Relaxed surfaces of V2B (I4/mcm)

Miller indices refer to the conventional cell with roughly a = 5.3 Å, c = 4.4 Å. A slab's termination, or an adsorbate's site, needn't be the most stable one. Unless it was free, the lattice is the bulk crystal's, which may come from another functional.

A (101) slab (10 B and 20 V atoms), relaxed in r2SCAN with the first 12 atoms held:
30
Lattice="4.3618 0 0 -1.1104 4.2181 0 0 0 30.407" pbc="T T F"
V -0.475 2.622 12.369
B 3.886 0.367 12.659
V 1.705 0.941 12.949
V 1.705 3.154 14.066
B -0.476 3.729 14.355
V 3.886 1.473 14.645
V 1.745 0.91 15.762
B 0.635 2.873 16.052
V 2.816 3.447 16.341
V 3.926 1.443 17.458
B 1.745 2.017 17.748
V 0.635 3.98 18.038
V 2.808 2.358 7.391
B 0.635 2.855 7.752
V 0.603 0.682 7.872
V 2.788 0.168 8.963
B 1.563 2.142 9.194
V -0.588 2.632 9.567
V 0.623 0.653 10.661
B 2.832 1.16 11.046
V 1.676 3.153 11.249
V 2.846 3.449 19.158
B 2.8 1.223 19.361
V 0.647 1.731 19.746
V 0.747 3.969 20.84
B 4.069 0.241 21.213
V 2.844 2.215 21.444
V 0.667 1.701 22.535
B -0.475 3.746 22.655
V 2.824 0.026 23.015

A (001) slab (10 B and 20 V atoms), relaxed in r2SCAN with the first 8 atoms held:
30
Lattice="5.3258 0 0 0 5.3258 0 0 0 25.5636" pbc="T T F"
B 0 0 11.681
B 2.663 2.663 11.681
V 1.786 0.877 12.782
V 4.449 1.786 12.782
V 0.877 3.539 12.782
V 3.539 4.449 12.782
B 0 0 13.882
B 2.663 2.663 13.882
B 0 0 7.708
V 1.808 0.883 8.414
V 4.443 1.808 8.414
V 0.883 3.518 8.414
V 3.518 4.443 8.414
B 0 0 9.486
B 2.663 2.663 9.566
V 3.551 0.877 10.592
V 0.877 1.775 10.592
V 4.448 3.551 10.592
V 1.775 4.448 10.592
V 3.551 0.877 14.972
V 0.877 1.775 14.972
V 4.448 3.551 14.972
V 1.775 4.448 14.972
B 2.663 2.663 15.998
B 0 0 16.078
V 1.808 0.883 17.15
V 4.443 1.808 17.15
V 0.883 3.518 17.15
V 3.518 4.443 17.15
B 0 0 17.855

A (211) slab (10 B and 20 V atoms), relaxed in r2SCAN with the first 10 atoms held:
30
Lattice="4.3618 0 0 -1.0307 6.8319 0 0 0 23.9863" pbc="T T F"
V 3.806 3.385 10.243
B 1.666 6.53 10.422
B 0.555 4.944 11.469
V 3.807 1.258 11.648
V 1.626 3.004 11.98
V 2.736 5.299 12.006
V 1.586 0.214 12.338
B 3.807 3.359 12.517
B 2.696 1.774 13.564
V 0.555 4.919 13.743
B 1.665 4.363 7.471
V 0.474 0.885 7.575
V -0.569 4.798 7.776
V 2.781 2.461 7.862
V 1.649 6.495 8.146
B 0.665 3.046 8.197
B 3.697 1.159 9.469
V 1.675 4.445 9.618
V 1.553 1.65 9.861
V -0.523 6.135 9.869
V 0.523 2.169 14.118
V 2.808 6.653 14.125
V 2.686 3.858 14.368
B 1.696 0.313 14.517
V 2.712 1.809 15.841
B -0.665 5.257 15.789
V 1.581 5.842 16.124
V 0.569 3.506 16.21
V 0.556 0.586 16.411
B 2.697 3.94 16.515

A (112) slab (12 B and 24 V atoms), relaxed in r2SCAN with the first 14 atoms held:
36
Lattice="4.3618 0 0 0 7.5318 0 0 0 25.3112" pbc="T T F"
V 3.887 5.649 10.431
V 2.776 1.883 11.08
B 3.886 0 11.706
B 3.886 3.766 11.706
V 1.705 4.409 11.706
V 1.705 6.888 11.706
V 0.635 1.883 12.331
V 3.886 5.649 12.98
B 0.635 0 13.606
V 2.816 0.643 13.606
V 2.816 3.123 13.606
B 0.635 3.766 13.606
V 1.745 5.649 14.231
V 0.635 1.883 14.88
V 0.842 1.883 7.37
V 3.93 4.356 7.975
V 3.93 6.941 7.975
B 1.777 0.035 8.08
B 1.777 3.731 8.08
V 2.866 1.883 8.544
V 1.695 5.649 9.037
B 2.725 0.001 9.76
V 0.563 0.627 9.819
V 0.563 3.139 9.819
B 2.725 3.765 9.76
V 3.959 4.393 15.492
V 3.959 6.905 15.492
B 1.796 3.767 15.551
B 1.796 7.53 15.551
V 2.826 1.883 16.275
V 1.655 5.649 16.768
B 2.745 3.801 17.232
B 2.745 7.496 17.232
V 0.591 0.59 17.336
V 0.591 3.176 17.336
V 3.679 5.649 17.942

A (312) slab (16 B and 32 V atoms), relaxed in r2SCAN with the first 18 atoms held:
48
Lattice="4.3618 0 0 0.0797 10.7001 0 0 0 25.2597" pbc="T T F"
V 1.626 4.174 10.835
V 3.807 2.396 10.852
B 3.807 4.627 11.292
B 1.666 9.977 11.292
V 1.586 1.508 11.733
V 3.846 10.43 11.749
V 0.555 6.396 12.19
V 2.736 8.174 12.173
B 2.696 3.277 12.63
B 0.555 8.627 12.63
V 0.515 3.73 13.087
V 2.696 5.508 13.07
V 3.767 1.475 13.51
V 1.666 10.397 13.527
B 1.586 1.928 13.967
B 3.807 7.278 13.967
V 1.626 7.73 14.424
V 3.806 9.508 14.408
B 2.795 8.626 7.485
V 0.589 9.066 7.713
V 2.759 0.07 7.782
V 1.616 5.227 8.282
V 3.93 6.851 8.254
B 1.826 7.477 8.452
B 3.699 1.863 8.749
V 1.608 2.433 9.044
V 3.763 4.147 9.061
V 0.568 0.138 9.437
V 2.832 9.148 9.578
B 2.76 0.699 9.907
B 0.442 5.861 10.076
V 2.677 6.435 10.365
V 0.596 8.163 10.359
V 2.655 3.742 14.9
V 0.575 5.469 14.895
B 2.809 6.043 15.184
B 0.412 0.505 15.352
V 0.42 2.757 15.682
V 2.604 1.067 15.822
V 3.85 7.757 16.198
V 1.644 9.471 16.216
B 3.914 10.041 16.51
B 1.426 4.428 16.808
V 3.683 5.053 17.006
V 1.636 6.678 16.978
V 0.413 1.135 17.477
V 2.662 2.838 17.547
B 0.457 3.278 17.775

A (103) slab (16 B and 32 V atoms), relaxed in r2SCAN with the first 18 atoms held:
48
Lattice="5.3258 0 0 -2.6629 8.2863 0 0 0 25.41" pbc="T T F"
V -0.877 7.962 10.816
B 0 4.258 10.937
V 4.449 0.553 11.058
V 0.877 2.243 11.523
B 2.663 6.825 11.644
V 3.539 3.12 11.765
V 1.786 4.811 12.231
B 2.663 1.106 12.351
V -0.877 5.688 12.472
V 0.877 7.378 12.938
B 0 3.673 13.059
V -1.786 8.255 13.179
V 4.449 1.659 13.645
B 2.663 6.241 13.766
V 1.786 2.536 13.887
V 3.539 4.226 14.352
B 2.663 0.522 14.473
V 0.877 5.103 14.594
V 0.948 3.354 7.492
V 3.505 4.275 7.679
B 2.682 7.777 7.763
V 1.794 5.871 8.003
B 2.664 2.285 8.33
V -0.844 6.795 8.256
V 3.566 0.271 8.643
V 0.928 1.093 8.85
B -0.007 4.813 8.892
V -0.842 2.808 9.424
B 2.666 7.388 9.517
V 1.765 3.713 9.683
V 3.556 5.403 10.13
B 2.664 1.706 10.165
V 0.883 6.263 10.36
V -0.883 6.802 15.05
B -0.001 3.073 15.245
V 1.77 7.663 15.28
V 0.898 1.066 15.727
B 2.66 5.678 15.893
V 3.504 1.971 15.986
B 0.007 8.252 16.518
V 1.735 3.687 16.56
V -0.903 4.508 16.767
B -0.001 2.494 17.08
V 0.844 6.271 17.154
V -1.794 7.195 17.407
B 2.644 5.289 17.647
V 4.484 0.504 17.731
V 1.715 1.425 17.918

A (321) slab (16 B and 32 V atoms), relaxed in r2SCAN with the first 18 atoms held:
48
Lattice="4.3618 0 0 1.19 10.2195 0 0 0 25.6432" pbc="T T F"
V 3.846 5.188 10.763
V 4.957 7.428 11.259
B 1.666 5.425 11.361
V 3.807 0.014 11.481
V 2.776 9.07 11.942
B 0.555 3.659 12.062
V 1.626 1.655 12.164
V 2.736 3.896 12.66
B 3.807 1.892 12.762
V 2.776 6.7 12.881
V 4.917 5.537 13.342
B 2.696 0.126 13.462
V 4.957 8.342 13.564
V 0.515 0.363 14.06
B 2.776 8.579 14.162
V 0.555 3.168 14.282
V 2.696 2.005 14.743
B 1.666 6.813 14.862
V 0.479 0.554 7.466
V 3.85 9.47 7.8
V 2.806 1.952 8.03
B 1.702 3.913 8.026
V 3.817 4.289 8.426
B 0.7 2.507 8.453
V 3.921 7.082 8.824
V 1.699 5.861 9.128
V 1.734 8.656 9.249
B 3.701 0.343 9.348
V 1.551 0.769 9.832
B 3.933 9.056 9.936
V 1.701 3.555 10.151
V 3.835 2.359 10.484
B 2.732 7.135 10.698
V 2.787 4.784 15.005
B 0.634 5.148 15.507
V 3.836 7.068 15.484
V 3.838 9.885 15.763
V 1.596 8.682 16.06
B 3.781 3.139 16.306
V 0.616 1.263 16.502
V 1.634 3.613 16.84
B 2.828 1.684 16.858
V 1.64 6.372 17.089
V 3.879 5.068 17.435
B 2.541 9.718 17.734
V 3.82 7.957 17.798
V 4.768 10.168 18.148
B 1.613 8.313 18.188

A (332) slab (20 B and 40 V atoms), relaxed in r2SCAN with the first 24 atoms held:
60
Lattice="7.5318 0 0 0 7.6007 0 0 0 24.4007" pbc="T T F"
V 0.643 0.887 10.565
V 3.123 0.887 10.565
V 1.883 3.413 10.551
B 0 4.688 10.565
B 3.766 4.688 10.565
V 1.883 5.962 10.578
V 5.649 1.501 11.642
B 0 2.776 11.655
B 3.766 2.776 11.655
V 5.649 4.051 11.669
V 4.409 6.576 11.655
V 6.888 6.576 11.655
B 0 0.864 12.746
B 3.766 0.864 12.746
V 0.643 4.665 12.746
V 3.123 4.665 12.746
V 1.883 7.191 12.732
V 1.883 2.139 12.759
V 5.649 0.227 13.85
V 4.409 2.753 13.836
V 6.888 2.753 13.836
V 5.649 5.279 13.822
B 0 6.553 13.836
B 3.766 6.553 13.836
V 5.649 1.496 7.285
V 5.649 4.002 7.367
V 4.523 6.603 7.417
V 6.775 6.603 7.417
B 3.873 2.725 7.494
B 7.425 2.725 7.494
B -0.001 1.045 8.314
B 3.767 1.045 8.314
V 1.883 2.222 8.311
V 0.579 4.666 8.378
V 3.187 4.666 8.378
V 1.883 7.202 8.392
V 5.649 0.306 9.49
V 4.427 2.804 9.541
V 6.871 2.804 9.541
V 5.649 5.293 9.474
B 3.771 6.546 9.513
B 7.527 6.546 9.513
V 0.661 0.836 14.86
V 3.105 0.836 14.86
V 1.883 3.335 14.91
B 0.005 4.695 14.888
B 3.761 4.695 14.888
V 1.883 5.948 14.927
V 5.649 4.039 16.009
V 4.345 6.575 16.023
V 6.952 6.575 16.023
V 5.649 1.418 16.089
B 0.001 2.596 16.086
B 3.765 2.596 16.086
B 0.107 0.915 16.907
B 3.659 0.915 16.907
V 0.757 4.638 16.983
V 3.009 4.638 16.983
V 1.883 7.239 17.034
V 1.883 2.145 17.115
